Relaxed structures: Si0.125Ge0.8125Sn0.0625/Si0.03125Ge0.96875 on Ge(001)

Each layer is strained to the substrate's lattice, and an alloy is one quasirandom cell.

A superlattice of the two layers (Ge86Si7Sn3), relaxed in r2SCAN:
96
Lattice="7.9903 0 0 0 7.9903 0 0 0 34.0067" pbc="T T T"
Ge 0.095 0 0.652
Ge 3.905 0 0.664
Ge 4.022 3.995 0.7
Ge 7.968 3.995 0.763
Ge 2.029 3.995 2.123
Si 5.965 3.995 2.121
Ge 1.992 0 2.168
Sn 6.002 0 2.155
Ge 2.015 2.025 3.571
Ge 5.977 2.133 3.601
Ge 5.977 5.857 3.601
Ge 2.015 5.966 3.571
Ge 3.996 2.02 5.029
Ge 0.003 2.135 4.967
Ge 0.003 5.856 4.967
Ge 3.996 5.971 5.029
Ge 4.029 0 6.444
Sn 7.961 0 6.428
Si 7.974 3.995 6.449
Ge 4.008 3.995 6.462
Ge 1.967 3.995 7.806
Si 6.015 3.995 7.812
Ge 2.085 0 7.92
Si 5.903 0 7.921
Ge 5.974 2.023 9.23
Ge 5.974 5.967 9.23
Ge 2.01 2.046 9.264
Ge 2.01 5.945 9.264
Ge 7.987 2.02 10.647
Ge 7.987 5.971 10.647
Ge 3.993 2.056 10.682
Ge 3.993 5.934 10.682
Ge 0.072 0 12.007
Ge 3.918 0 11.998
Ge 7.952 3.995 12.117
Ge 4.03 3.995 12.18
Ge 1.997 0 13.488
Sn 5.988 0 13.523
Ge 1.977 3.995 13.529
Si 6.01 3.995 13.559
Ge 1.987 1.989 14.933
Ge 1.987 6.001 14.933
Ge 6.003 2.105 15.009
Ge 6.003 5.885 15.009
Ge 0.017 1.987 16.403
Ge 3.977 2.021 16.368
Ge 0.017 6.003 16.403
Ge 3.977 5.97 16.368
Ge 4.001 0 17.757
Si 7.987 0 17.768
Ge 0.03 3.995 17.81
Ge 3.965 3.995 17.806
Ge 1.973 0 19.152
Ge 6.019 0 19.16
Ge 1.998 3.995 19.239
Ge 5.992 3.995 19.185
Ge 1.995 1.978 20.607
Ge 5.997 1.992 20.592
Ge 1.995 6.012 20.607
Ge 5.997 5.998 20.592
Ge 3.999 1.988 22.01
Ge 7.988 1.992 22.015
Ge 3.999 6.003 22.01
Ge 7.988 5.998 22.015
Ge 3.999 0 23.431
Ge 7.988 0 23.43
Ge 0.001 3.995 23.423
Ge 3.996 3.995 23.423
Ge 1.998 0 24.838
Ge 5.994 0 24.838
Ge 1.995 3.995 24.842
Ge 5.998 3.995 24.842
Ge 1.994 1.994 26.255
Ge 5.999 1.99 26.25
Ge 1.994 5.997 26.255
Ge 5.999 6 26.25
Ge 4 1.993 27.656
Ge 7.988 1.968 27.678
Ge 4 5.998 27.656
Ge 7.988 6.023 27.678
Si 0.002 0 29.067
Ge 3.995 0 29.076
Ge 4.009 3.995 29.056
Ge 7.979 3.995 29.057
Ge 1.999 3.995 30.435
Ge 1.965 0 30.465
Ge 6.027 0 30.458
Ge 5.995 3.995 30.49
Ge 1.99 2.022 31.859
Ge 6.002 1.987 31.893
Ge 1.99 5.968 31.859
Ge 6.002 6.003 31.893
Ge 0.018 2.023 33.301
Ge 3.978 2.002 33.277
Ge 0.018 5.967 33.301
Ge 3.978 5.989 33.277
